Relaxed structures from a DFT study of a free-standing (101) film of 6 cation layers cut from tetragonal (P42/nmc) HfO2; indexed on a 3.6 × 3.6 × 5.2 Å cell, 1×2 cell, bare, doped with 2 Y for Hf and 1 O vacancy per 89 Å² cell

They can include metastable forms, forms that only their symmetry keeps from distorting, and reference structures, such as a clean host or a free molecule. Many lattices were held, and may come from another functional. Learned potentials proposed many of the starting structures, and made any amorphous part.

A film (46 Hf, 95 O and 2 Y atoms), relaxed in r2SCAN+rVV10:
143
Lattice="7.1306 0 0 7.1306 12.539 0 0 0 31.1" pbc="T T F"
O 10.336 6.362 6.992
O 7.622 12.345 7.08
O 3.559 0.298 7.261
O 5.073 3.673 7.406
O 8.733 3.969 7.358
O 7.123 6.619 7.364
O 9.203 9.784 7.478
O 12.627 9.811 7.648
Hf 9.1 7.559 7.946
Hf 6.898 4.505 7.978
Hf 1.628 1.171 8.095
O 6.996 2.188 8.134
Hf 3.328 4.668 8.118
Hf 7.425 10.721 8.144
Hf 10.869 10.959 8.136
Hf 5.039 1.594 8.192
Hf 5.681 7.769 8.377
O 3.242 2.404 8.722
O 5.228 5.812 8.884
O 10.789 8.139 8.985
O 7.461 8.607 8.991
O 12.486 12.202 8.956
O 9.076 11.916 9.088
O 8.995 5.949 9.2
O 6.94 4.24 9.965
O 10.96 10.472 10.107
O 5.231 1.968 10.236
O 7.111 10.809 10.216
O 1.487 1.63 10.293
O 3.586 4.43 10.279
O 5.639 7.798 10.518
Hf 3.313 2.472 10.942
Hf 5.454 5.541 10.914
O 9.013 7.84 11.043
Hf 12.37 11.829 11.018
Hf 10.905 8.659 11.056
Hf 7.311 8.947 11.149
Hf 6.959 2.565 11.2
Hf 9.123 5.728 11.205
Hf 8.695 12.069 11.153
O 3.488 0.304 11.292
O 6.886 0.406 11.631
O 3.848 6.484 11.843
O 8.803 3.708 11.851
O 7.174 6.093 11.895
O 12.577 9.981 11.964
O 8.853 10.213 11.985
O 5.45 3.837 12.084
O 3.495 2.325 13.019
O 7.124 2.377 13.25
O 7.226 8.484 13.175
O 10.696 8.7 13.159
O 8.836 12.522 13.226
O 12.327 12.215 13.321
O 9.12 5.756 13.514
Hf 8.988 3.538 13.926
O 5.396 5.776 13.901
Hf 6.984 0.448 14.025
Hf 7.273 6.626 14.011
Hf 8.857 9.788 14.039
Hf 3.473 0.529 14.115
Hf 5.437 3.648 14.121
Hf 10.826 6.868 14.095
Hf 12.349 9.975 14.061
O 7.113 10.824 14.354
O 10.542 10.887 14.451
O 7.288 4.379 14.801
O 5.288 1.704 14.941
O 3.564 4.141 14.887
O 9.002 7.94 14.925
O 1.85 1.789 14.996
O 5.245 8.14 14.957
O 7.14 0.307 16.068
O 10.802 6.5 16.144
O 7.112 6.613 16.101
O 3.515 0.303 16.152
O 12.416 10.406 16.192
O 8.873 10.227 16.25
O 5.432 3.734 16.588
O 8.903 3.695 16.78
Hf 1.793 1.532 17.008
Hf 5.37 1.547 17.012
Hf 3.572 4.652 16.994
Hf 7.179 4.782 17.016
Hf 5.318 7.798 17.018
Hf 8.846 7.888 17.006
Hf 7.098 10.986 17.047
Hf 10.627 10.977 17.04
O 7.07 8.851 17.275
O 10.67 8.787 17.447
O 3.587 2.23 17.808
O 8.91 6 17.789
O 7.143 2.135 17.874
O 5.451 5.961 17.925
O 12.488 12.208 17.876
O 8.87 12.201 17.967
O 3.514 4.471 19.08
O 7.224 4.498 19.09
O 7.101 10.799 19.116
O 10.675 10.83 19.107
O 8.794 8.188 19.185
O 5.407 8.339 19.188
O 5.34 1.639 19.581
O 1.805 1.589 19.767
Hf 8.973 5.743 19.869
Hf 12.469 11.985 19.881
Hf 3.588 2.639 19.993
Hf 7.13 2.649 19.996
Hf 5.364 5.761 19.986
O 10.762 6.785 19.994
Hf 10.642 8.879 19.976
Hf 7.099 8.954 20.124
Hf 8.91 11.976 20.094
O 7.132 6.695 20.514
O 5.363 3.871 20.729
O 8.883 10.042 20.838
O 3.707 0.136 20.919
O 6.976 0.143 20.898
O 8.921 3.904 20.867
O 12.46 10.229 20.99
O 9.159 6.246 21.877
O 10.711 8.615 22.019
O 3.551 2.5 22.096
O 7.172 2.483 22.099
O 5.299 6.068 22.223
O 7.004 8.684 22.184
O 8.893 12.106 22.304
Hf 7.412 6.708 22.724
Hf 3.465 0.547 22.945
Hf 7.202 0.547 22.934
Hf 8.965 3.559 22.886
Y 5.347 3.782 22.905
Hf 12.388 9.771 23.024
Y 8.858 9.922 23.026
Hf 10.692 6.882 23.222
O 7.385 4.775 23.486
O 6.811 11.062 23.522
O 10.909 11.065 23.534
O 5.334 1.11 23.561
O 3.368 4.747 23.663
O 1.794 1.625 23.799
O 8.847 7.681 23.9
O 4.94 8.091 24.108

A film (46 Hf, 95 O and 2 Y atoms), relaxed in r2SCAN+rVV10:
143
Lattice="7.1306 0 0 7.1306 12.539 0 0 0 31.1" pbc="T T F"
O 10.334 6.367 7.005
O 7.621 12.348 7.093
O 3.555 0.306 7.276
O 5.068 3.679 7.421
O 8.73 3.977 7.372
O 7.123 6.626 7.379
O 9.204 9.789 7.49
O 12.627 9.817 7.662
Hf 6.895 4.508 7.992
Hf 9.1 7.564 7.959
Hf 1.624 1.175 8.109
O 6.992 2.195 8.14
Hf 3.325 4.675 8.133
Hf 10.867 10.965 8.149
Hf 5.035 1.603 8.208
Hf 7.426 10.725 8.158
Hf 5.682 7.775 8.391
O 3.236 2.41 8.738
O 5.228 5.818 8.897
O 10.789 8.142 8.999
O 7.462 8.614 9.006
O 12.483 12.21 8.969
O 9.073 11.921 9.104
O 8.995 5.956 9.215
O 6.936 4.243 9.978
O 10.96 10.476 10.118
O 7.107 10.819 10.23
O 1.475 1.633 10.307
O 5.227 1.978 10.252
O 3.587 4.436 10.297
O 5.641 7.804 10.531
Hf 5.456 5.545 10.928
Hf 3.304 2.476 10.955
Hf 12.365 11.836 11.028
O 9.014 7.847 11.063
Hf 10.908 8.663 11.069
Hf 6.954 2.574 11.225
Hf 9.126 5.733 11.22
Hf 7.31 8.955 11.163
Hf 8.687 12.08 11.17
O 3.483 0.309 11.3
O 6.875 0.415 11.654
O 8.799 3.714 11.862
O 7.175 6.098 11.91
O 3.852 6.492 11.858
O 12.575 9.991 11.977
O 8.845 10.223 12.001
O 5.455 3.85 12.111
O 3.484 2.325 13.029
O 7.214 8.489 13.186
O 10.698 8.712 13.172
O 8.83 12.538 13.243
O 7.131 2.384 13.275
O 12.318 12.209 13.347
O 9.127 5.759 13.518
Hf 9 3.54 13.941
O 5.401 5.793 13.937
Hf 6.975 0.454 14.042
Hf 7.287 6.631 14.024
Hf 3.466 0.541 14.143
Hf 10.818 6.875 14.104
Hf 8.849 9.79 14.051
Hf 12.337 9.997 14.073
Hf 5.453 3.662 14.152
O 7.114 10.828 14.383
O 10.523 10.896 14.479
O 7.305 4.397 14.812
O 3.573 4.15 14.9
O 8.995 7.948 14.925
O 5.284 1.712 14.951
O 1.864 1.804 15.029
O 5.233 8.151 14.971
O 7.136 0.316 16.079
O 7.144 6.629 16.12
O 3.527 0.31 16.177
O 10.741 6.514 16.156
O 12.409 10.43 16.201
O 8.872 10.186 16.288
O 5.451 3.745 16.582
O 8.915 3.719 16.799
Hf 1.807 1.544 17.045
Hf 5.379 1.569 17.031
Hf 3.593 4.654 17.014
Hf 7.202 4.788 17.037
Hf 5.312 7.813 16.993
Hf 8.842 7.89 17.029
Hf 7.101 11 17.058
Hf 10.616 10.988 17.057
O 7.026 8.86 17.318
O 10.708 8.79 17.497
O 3.597 2.259 17.809
O 7.154 2.148 17.89
O 5.415 5.966 17.876
O 8.886 6.018 17.87
O 8.869 12.187 17.949
O 12.502 12.232 17.9
O 3.553 4.471 19.104
O 7.193 4.495 19.1
O 8.787 8.325 19.118
O 7.102 10.828 19.138
O 10.687 10.858 19.129
O 5.41 8.191 19.31
O 5.341 1.705 19.582
O 1.823 1.567 19.719
Hf 8.958 5.614 19.927
Hf 5.343 5.905 19.92
Hf 12.482 12.041 19.899
Hf 7.15 2.631 20.047
O 10.648 6.786 20.04
Hf 10.611 8.888 19.969
Hf 3.579 2.631 20.055
Hf 7.112 8.984 20.116
Hf 8.927 11.981 20.104
O 7.228 6.698 20.542
O 5.376 4.004 20.747
O 8.909 3.77 20.815
O 3.712 0.229 20.905
O 6.996 0.256 20.87
O 8.907 10.036 20.85
O 12.486 10.28 20.992
O 9.153 5.975 22.047
O 10.74 8.602 22.007
O 5.286 6.13 22.122
O 3.758 2.592 22.189
O 6.96 2.568 22.2
O 7.011 8.694 22.167
O 8.895 12.11 22.245
Hf 5.358 4.069 22.745
Hf 7.421 6.751 22.732
Hf 3.476 0.559 22.962
Hf 7.207 0.575 22.952
Y 8.983 3.676 23.028
Hf 12.416 9.812 23.018
Y 8.869 9.962 23.033
Hf 10.745 6.932 23.256
O 6.863 11.037 23.518
O 10.882 11.037 23.516
O 5.337 0.852 23.623
O 7.078 4.89 23.565
O 1.793 1.515 23.814
O 3.761 4.85 23.781
O 8.885 7.706 23.873
O 5.023 8.099 24.095

A film (46 Hf, 95 O and 2 Y atoms), relaxed in r2SCAN+rVV10:
143
Lattice="7.1306 0 0 7.1306 12.539 0 0 0 31" pbc="T T F"
O 10.294 6.299 7.003
O 0.391 0.034 7.175
O 3.654 0.261 7.299
O 7.07 6.571 7.332
O 5.248 3.642 7.477
O 8.748 3.718 7.472
O 9.113 9.871 7.477
O 12.6 9.824 7.614
Hf 9.072 7.554 7.955
Hf 3.395 4.605 8.127
Hf 6.993 4.598 8.071
Hf 10.827 10.931 8.13
Hf 1.665 1.32 8.193
Hf 7.342 10.846 8.158
Hf 5.136 1.507 8.25
Hf 5.624 7.783 8.357
O 7.041 2.168 8.714
O 3.403 2.38 8.743
O 5.196 5.821 8.931
O 10.739 8.223 8.908
O 7.399 8.561 8.938
O 12.594 12.115 8.967
O 8.922 5.88 9.113
O 9.061 12.002 9.084
O 7.022 4.372 10.075
O 10.907 10.555 10.123
O 3.519 4.421 10.222
O 7.184 10.727 10.226
O 1.707 1.654 10.414
O 5.219 1.739 10.369
O 5.521 7.869 10.497
O 8.977 7.815 10.908
Hf 7.038 2.513 11.043
Hf 5.39 5.59 10.977
Hf 3.448 2.54 11.061
Hf 10.791 8.736 11.07
Hf 7.266 8.876 11.117
Hf 12.439 11.879 11.055
Hf 8.818 11.977 11.149
Hf 8.998 5.692 11.158
O 3.532 0.234 11.577
O 7.044 0.343 11.551
O 7.114 6.28 11.838
O 3.711 6.424 11.8
O 8.845 3.745 11.939
O 5.355 3.775 11.947
O 8.979 10.094 11.94
O 12.562 10.029 11.956
O 7.074 2.344 13.118
O 3.564 2.352 13.106
O 10.787 8.592 13.144
O 7.188 8.591 13.168
O 8.836 12.266 13.334
O 12.471 12.253 13.323
O 8.982 5.816 13.527
O 5.383 5.76 13.701
Hf 3.539 0.457 14.004
Hf 5.379 3.591 13.999
Hf 8.944 3.591 14.008
Hf 7.163 6.728 14.021
Hf 8.889 9.889 14.045
Hf 12.442 9.858 14.027
Hf 7.07 0.508 14.055
Hf 10.76 6.765 14.055
O 10.682 10.822 14.368
O 7.087 10.782 14.548
O 3.586 4.317 14.777
O 7.171 4.282 14.778
O 1.788 1.735 14.877
O 5.381 7.995 14.915
O 8.991 8.036 14.899
O 5.345 1.74 14.967
O 3.525 0.284 16.045
O 7.175 0.329 16.099
O 7.261 6.493 16.067
O 10.7 6.575 16.13
O 8.937 10.342 16.203
O 12.379 10.191 16.268
O 8.971 3.716 16.539
O 5.369 3.745 16.64
Hf 1.822 1.521 16.91
Hf 7.092 10.942 16.917
Hf 5.407 1.597 17.042
Hf 3.578 4.713 16.983
Hf 7.189 4.674 17.008
Hf 8.859 7.738 16.957
Hf 5.291 7.913 17.001
Hf 10.651 11.022 17.049
O 7.134 8.803 17.198
O 10.592 8.771 17.509
O 3.556 2.159 17.808
O 7.233 2.291 17.777
O 5.425 6.047 17.836
O 12.502 12.193 17.788
O 8.929 5.887 17.855
O 8.983 12.262 17.952
O 3.655 4.41 19.03
O 7.17 10.823 19.014
O 7.117 4.528 19.095
O 5.385 8.454 19.138
O 10.768 10.843 19.116
O 8.727 8.102 19.154
O 5.428 1.647 19.434
O 1.817 1.603 19.815
Hf 10.571 8.832 19.817
Hf 12.545 12.021 19.813
Hf 5.271 5.631 19.87
Hf 3.634 2.595 20.013
Hf 8.851 5.81 19.954
O 10.685 6.75 19.965
Hf 8.969 12.028 20.021
Hf 7.176 2.668 20.061
Hf 7.106 9.005 20.055
O 6.994 6.721 20.49
O 8.957 10.043 20.728
O 3.778 0.229 20.83
O 7.054 0.184 20.845
O 5.371 3.787 20.75
O 8.93 3.955 20.778
O 12.716 10.337 21.024
O 10.769 8.699 21.879
O 5.109 6.012 21.988
O 8.962 6.329 22.05
O 3.576 2.493 22.142
O 7.141 2.478 22.149
O 7.314 8.746 22.115
O 8.991 12.002 22.219
Hf 6.9 6.76 22.643
Hf 9.113 9.899 22.799
Hf 3.494 0.547 22.909
Hf 7.305 0.51 22.921
Y 5.285 3.821 22.932
Y 8.913 3.734 22.999
Hf 12.613 9.823 22.961
Hf 10.61 6.941 23.145
O 10.943 10.922 23.416
O 5.39 0.864 23.536
O 7.072 10.953 23.517
O 7.095 4.974 23.562
O 5.428 7.897 23.715
O 1.823 1.407 23.837
O 3.504 4.973 23.801
O 9.374 8.287 23.997

A film (46 Hf, 95 O and 2 Y atoms), relaxed in r2SCAN+rVV10:
143
Lattice="7.1306 0 0 7.1306 12.539 0 0 0 31.1" pbc="T T F"
O 0.346 0.138 7.006
O 10.194 6.093 7.073
O 7.153 6.618 7.281
O 3.55 0.402 7.38
O 12.772 9.984 7.418
O 9.094 10.308 7.365
O 8.6 3.545 7.484
O 5.194 3.58 7.664
Hf 1.578 1.331 7.963
Hf 10.935 10.804 7.982
Hf 6.953 4.733 8.138
Hf 9.084 7.46 8.1
O 10.84 8.498 8.078
Hf 7.37 10.987 8.134
Hf 3.259 4.485 8.158
Hf 5.666 7.919 8.211
Hf 4.991 1.538 8.39
O 7.485 8.722 8.736
O 12.574 12.12 8.892
O 7.012 1.885 9.01
O 3.21 2.398 9.006
O 5.341 5.984 8.962
O 8.767 5.664 9.103
O 8.819 12.258 9.222
O 10.904 10.522 9.966
O 6.85 4.219 10.099
O 3.607 4.602 10.238
O 5.468 8.311 10.242
O 9.276 7.922 10.288
O 7.072 10.752 10.313
O 5.005 1.549 10.524
Hf 7.421 8.766 10.919
Hf 12.332 11.842 10.926
Hf 5.494 5.575 11.016
O 1.653 1.617 11.059
Hf 6.878 2.412 11.066
Hf 3.36 2.731 11.157
Hf 9.166 5.862 11.176
O 7.239 6.612 11.191
Hf 8.645 12.047 11.224
Hf 10.881 8.895 11.253
O 3.876 6.729 11.697
O 9.024 10.024 11.816
O 6.78 0.295 11.871
O 10.602 12.357 11.926
O 5.256 3.711 11.977
O 8.979 4.012 12.002
O 12.352 10.156 12.153
O 7.303 8.56 12.976
O 3.407 2.2 13.16
O 7.167 2.531 13.187
O 9.015 6.347 13.246
O 5.653 5.927 13.307
O 10.623 8.713 13.325
O 8.597 12.037 13.493
Hf 8.749 9.829 13.903
Hf 3.309 0.366 14.028
Hf 9.045 3.513 14.045
Hf 10.946 6.711 13.961
O 12.359 12.115 13.977
Hf 6.953 0.673 14.11
Hf 5.576 3.808 14.078
O 3.649 4.59 14.186
Hf 7.292 6.881 14.211
Hf 12.238 10.01 14.205
O 7.409 4.672 14.638
O 5.436 8.003 14.824
O 1.679 1.664 14.946
O 7.047 10.369 14.912
O 10.376 10.774 14.855
O 5.458 1.975 14.973
O 8.756 8.17 15.139
O 10.805 6.555 15.989
O 7.013 0.196 16.122
O 3.562 0.481 16.144
O 5.428 4.303 16.192
O 9.18 3.89 16.264
O 7.078 6.661 16.276
O 12.203 10.01 16.476
Hf 7.34 4.679 16.934
Hf 5.216 7.8 16.898
Hf 5.461 1.516 16.99
O 8.829 10.065 16.986
Hf 6.922 10.896 17.001
Hf 1.964 1.74 17.068
Hf 10.542 11.167 17.078
O 7.189 2.585 17.196
Hf 3.72 4.823 17.172
Hf 8.725 7.953 17.173
O 3.798 2.625 17.584
O 8.994 5.921 17.804
O 6.857 8.693 17.827
O 12.391 12.186 17.815
O 10.657 8.362 17.904
O 8.969 12.433 17.955
O 5.187 6.121 18.081
O 7.119 4.616 19.034
O 10.748 10.725 19.134
O 7.074 10.923 19.112
O 5.575 1.827 19.218
O 1.797 2.316 19.151
O 3.572 4.619 19.247
O 8.722 7.962 19.435
Hf 3.755 2.626 19.949
Hf 8.868 5.743 19.857
Hf 12.471 12.122 19.909
O 3.496 0.564 20.01
O 5.302 7.944 19.971
Hf 10.551 8.854 19.993
Hf 8.921 12.017 20.004
Hf 5.336 5.796 20.122
Hf 7.018 9.066 20.064
Hf 7.225 2.767 20.162
O 7.229 0.514 20.562
O 5.437 3.799 20.815
O 8.866 10.121 20.755
O 7.273 6.443 20.938
O 10.432 6.606 20.893
O 12.579 10.328 20.949
O 8.782 4.099 21.056
O 5.138 0.155 21.879
O 3.521 2.457 22.012
O 10.717 8.881 22.125
O 7.253 2.484 22.228
O 7.083 8.81 22.154
O 9.002 12.347 22.232
O 5.294 5.894 22.278
Hf 6.883 0.521 22.769
Hf 7.025 6.855 22.949
Hf 10.754 6.906 22.949
Hf 12.441 9.884 22.934
Y 8.924 10.118 22.944
Y 5.375 3.709 23.028
Hf 8.97 3.584 23.052
Hf 3.58 0.693 23.222
O 3.313 4.883 23.546
O 6.884 11.125 23.525
O 7.389 4.858 23.57
O 8.895 7.447 23.578
O 10.933 11.114 23.685
O 5.308 7.927 23.821
O 5.404 1.501 23.933
O 2.159 1.868 24.094

A film (46 Hf, 95 O and 2 Y atoms), relaxed in r2SCAN+rVV10:
143
Lattice="7.1306 0 0 7.1306 12.539 0 0 0 31.1" pbc="T T F"
O 7.707 12.475 7.023
O 3.671 0.334 7.177
O 10.205 6.201 7.164
O 8.835 3.581 7.449
O 7.078 6.47 7.438
O 5.162 3.624 7.471
O 12.604 9.81 7.494
O 9.176 9.912 7.457
Hf 1.699 1.303 8.039
Hf 7.384 10.799 8.011
Hf 10.863 10.948 8.001
Hf 7.026 4.402 8.13
Hf 5.108 1.531 8.181
Hf 3.405 4.528 8.194
Hf 8.975 7.371 8.241
O 7.032 2.15 8.35
Hf 5.609 7.717 8.326
O 10.777 8.158 8.841
O 7.348 8.65 8.82
O 12.653 12.136 8.801
O 3.4 2.294 8.882
O 5.166 5.778 9.009
O 9.196 12.032 9.048
O 8.762 5.57 9.2
O 11.142 10.468 9.982
O 6.772 4.098 10.09
O 7.232 10.838 10.099
O 3.526 4.354 10.349
O 1.588 1.624 10.445
O 5.337 1.644 10.35
O 8.939 7.749 10.536
O 5.577 7.889 10.465
Hf 12.495 11.886 10.843
Hf 10.771 8.686 10.901
Hf 5.354 5.447 11.036
Hf 7.267 8.963 10.982
Hf 3.486 2.392 11.082
Hf 8.82 12.053 11.063
Hf 9.057 5.621 11.245
Hf 7.027 2.453 11.29
O 3.59 0.186 11.385
O 10.839 6.56 11.702
O 9.086 10.081 11.696
O 7.021 0.27 11.769
O 7.13 6.102 11.779
O 8.716 3.723 11.995
O 12.808 10.11 11.957
O 5.241 3.593 12.086
O 7.561 8.434 12.96
O 10.828 8.765 13.014
O 3.23 2.131 13.09
O 7.064 2.291 13.347
O 8.967 12.135 13.313
O 5.305 5.753 13.536
O 9.071 5.889 13.465
O 12.391 12.15 13.557
Hf 8.98 9.853 13.78
Hf 7.137 6.644 13.874
Hf 10.774 6.91 13.969
Hf 12.434 10.022 13.987
Hf 7.151 0.319 14.062
Hf 8.914 3.452 14.083
Hf 3.526 0.445 14.249
Hf 5.418 3.627 14.162
O 7.228 10.675 14.403
O 7.198 4.519 14.648
O 5.512 8.048 14.67
O 10.63 10.735 14.719
O 3.54 4.169 14.762
O 9.271 8.158 14.925
O 1.706 1.587 15.036
O 5.081 1.778 14.985
O 3.867 6.471 15.984
O 7.312 6.723 15.962
O 6.874 0.197 16.056
O 3.491 0.244 16.287
O 12.6 10.126 16.262
O 8.831 3.776 16.445
O 5.458 3.889 16.466
O 8.88 10.115 16.636
Hf 5.446 7.838 16.734
Hf 3.531 4.628 16.912
Hf 8.97 7.967 16.944
Hf 5.313 1.522 17.029
Hf 7.165 4.898 16.981
Hf 10.787 10.828 17.034
Hf 1.799 1.592 17.095
Hf 7.134 11.01 17.191
O 10.86 8.692 17.357
O 3.555 2.501 17.54
O 7.098 2.259 17.737
O 9.028 5.994 17.71
O 7.118 8.665 17.718
O 5.686 6.16 17.849
O 12.432 12.152 17.897
O 8.632 12.316 17.931
O 3.646 4.638 19.04
O 7.352 4.541 19.109
O 10.68 10.769 19.111
O 9.143 8.067 19.195
O 5.214 1.742 19.302
O 6.919 10.771 19.261
O 1.827 1.904 19.529
Hf 9.06 5.863 19.779
O 5.35 8.201 19.752
Hf 7.009 2.622 19.894
Hf 7.302 8.825 19.887
Hf 12.384 12.057 19.929
Y 5.475 5.869 20.018
Hf 3.559 2.805 20.148
Y 8.897 12.086 20.084
Hf 10.708 8.987 20.347
O 7.501 6.816 20.778
O 6.857 0.407 20.878
O 5.423 3.727 20.872
O 10.606 6.761 20.913
O 8.838 9.967 20.868
O 3.736 0.458 20.955
O 9.244 4.299 21.031
O 12.013 10.492 21.222
O 7.508 2.597 21.921
O 6.881 8.979 21.996
O 3.479 2.638 22.192
O 5.556 5.88 22.351
O 8.926 12.117 22.409
O 10.467 8.834 22.457
Hf 7.299 0.793 22.927
Hf 5.435 3.692 22.929
Hf 8.489 10.049 22.889
Hf 3.456 0.694 23.019
Hf 8.956 3.874 23
Hf 10.902 6.709 22.966
Hf 7.151 7.156 22.972
O 8.9 6.078 23.099
Hf 12.279 9.954 23.13
O 6.806 11.21 23.442
O 5.437 1.543 23.457
O 3.772 4.666 23.699
O 7.111 4.212 23.845
O 5.282 7.935 23.842
O 11.076 11.387 23.785
O 1.81 1.673 23.874
O 8.182 8.522 24.077

A film (46 Hf, 95 O and 2 Y atoms), relaxed in r2SCAN+rVV10:
143
Lattice="7.1306 0 0 7.1306 12.539 0 0 0 30.7" pbc="T T F"
O 0.398 0.072 6.998
O 10.269 6.35 6.988
O 3.651 0.268 7.183
O 7.006 6.551 7.169
O 8.723 3.659 7.343
O 9.071 9.917 7.348
O 5.231 3.628 7.368
O 12.572 9.892 7.377
Hf 6.992 4.639 7.939
Hf 1.642 1.325 8.042
Hf 3.375 4.613 7.981
Hf 9.034 7.608 8.027
Hf 7.288 10.881 7.998
Hf 10.806 10.894 7.956
Hf 5.111 1.507 8.122
Hf 5.561 7.786 8.126
O 7.023 2.109 8.661
O 3.389 2.37 8.664
O 10.774 8.389 8.666
O 7.287 8.629 8.683
O 5.155 5.852 8.807
O 12.642 12.117 8.817
O 8.774 5.775 8.945
O 9.014 12.024 8.954
O 6.891 4.339 9.944
O 10.913 10.607 9.96
O 3.479 4.458 10.073
O 7.171 10.713 10.094
O 5.182 1.656 10.283
O 5.477 7.927 10.288
O 1.702 1.621 10.351
O 8.981 7.88 10.377
Hf 7.016 2.505 10.879
Hf 3.439 2.582 10.903
Hf 5.364 5.614 10.856
Hf 7.237 8.832 10.92
Hf 10.781 8.782 10.903
Hf 12.443 11.879 10.88
Hf 8.978 5.71 10.988
Hf 8.817 11.965 10.998
O 3.536 0.15 11.546
O 7.039 0.301 11.505
O 7.122 6.427 11.538
O 10.775 6.548 11.542
O 8.777 3.785 11.743
O 5.244 3.768 11.795
O 12.537 10.013 11.812
O 9.023 10.061 11.758
O 3.422 2.335 12.945
O 7.021 2.375 12.967
O 7.289 8.592 12.953
O 10.722 8.633 12.997
O 8.95 5.895 13.244
O 5.364 5.836 13.336
O 12.469 12.143 13.28
O 8.823 12.172 13.253
Hf 3.53 0.456 13.817
Hf 8.901 3.596 13.812
Hf 7.08 0.526 13.866
Hf 5.346 3.652 13.865
Hf 7.143 6.742 13.857
Hf 10.728 6.759 13.854
Hf 8.909 9.851 13.864
Hf 12.439 9.921 13.866
O 10.676 10.794 14.396
O 3.513 4.437 14.474
O 7.154 4.443 14.486
O 7.121 10.673 14.498
O 5.238 1.739 14.7
O 1.659 1.77 14.723
O 5.44 8.031 14.672
O 8.971 7.98 14.753
O 3.426 0.343 15.887
O 7.049 0.309 15.904
O 7.132 6.55 15.922
O 10.821 6.591 15.887
O 5.312 3.863 16.171
O 8.983 10.141 16.168
O 12.39 10.121 16.21
O 8.92 3.799 16.305
Hf 5.301 1.576 16.735
Hf 5.408 7.848 16.741
Hf 1.709 1.607 16.79
Hf 3.55 4.748 16.819
Hf 7.113 4.669 16.803
Hf 8.931 7.859 16.795
Hf 7.132 10.922 16.771
Hf 10.682 11.065 16.83
O 7.174 8.781 17.135
O 7.022 2.449 17.366
O 3.555 2.377 17.487
O 10.729 8.622 17.498
O 5.367 5.954 17.637
O 9.022 5.998 17.608
O 8.81 12.22 17.628
O 12.346 12.28 17.622
O 7.148 4.579 18.89
O 7.074 10.782 18.879
O 3.692 4.534 18.955
O 5.57 8.088 19.028
O 10.512 10.809 18.962
O 1.652 1.785 19.052
O 8.857 8.204 19.235
O 5.308 1.855 19.413
Hf 10.842 8.856 19.646
Hf 3.413 2.623 19.729
Hf 5.468 5.856 19.651
Hf 8.786 12.075 19.657
Y 9.016 5.811 19.816
Y 12.402 12.079 19.809
Hf 7.075 2.737 19.938
Hf 7.154 9.004 20.062
O 3.881 6.817 20.527
O 3.223 0.42 20.656
O 7.295 0.506 20.696
O 8.906 3.7 20.702
O 7.081 6.735 20.699
O 12.377 9.954 20.74
O 5.579 4.256 20.851
O 8.403 10.538 20.962
O 10.138 8.852 21.607
O 3.815 2.621 21.782
O 6.966 2.621 22.005
O 12.445 12.202 22.086
O 9.142 5.847 22.163
O 6.981 8.793 22.192
Hf 3.661 0.751 22.71
Hf 9.006 3.669 22.747
Hf 10.696 7.217 22.693
Hf 6.96 0.723 22.77
Hf 5.343 3.878 22.822
Hf 7.356 6.679 22.755
Hf 8.844 9.906 22.849
Hf 12.552 10.187 22.75
O 5.321 6.108 22.862
O 10.35 11.244 23.204
O 1.787 1.484 23.275
O 7.214 11.16 23.443
O 7.31 4.657 23.487
O 5.327 1.623 23.675
O 3.524 4.189 23.712
O 8.865 7.923 23.663
O 11.73 8.675 23.675
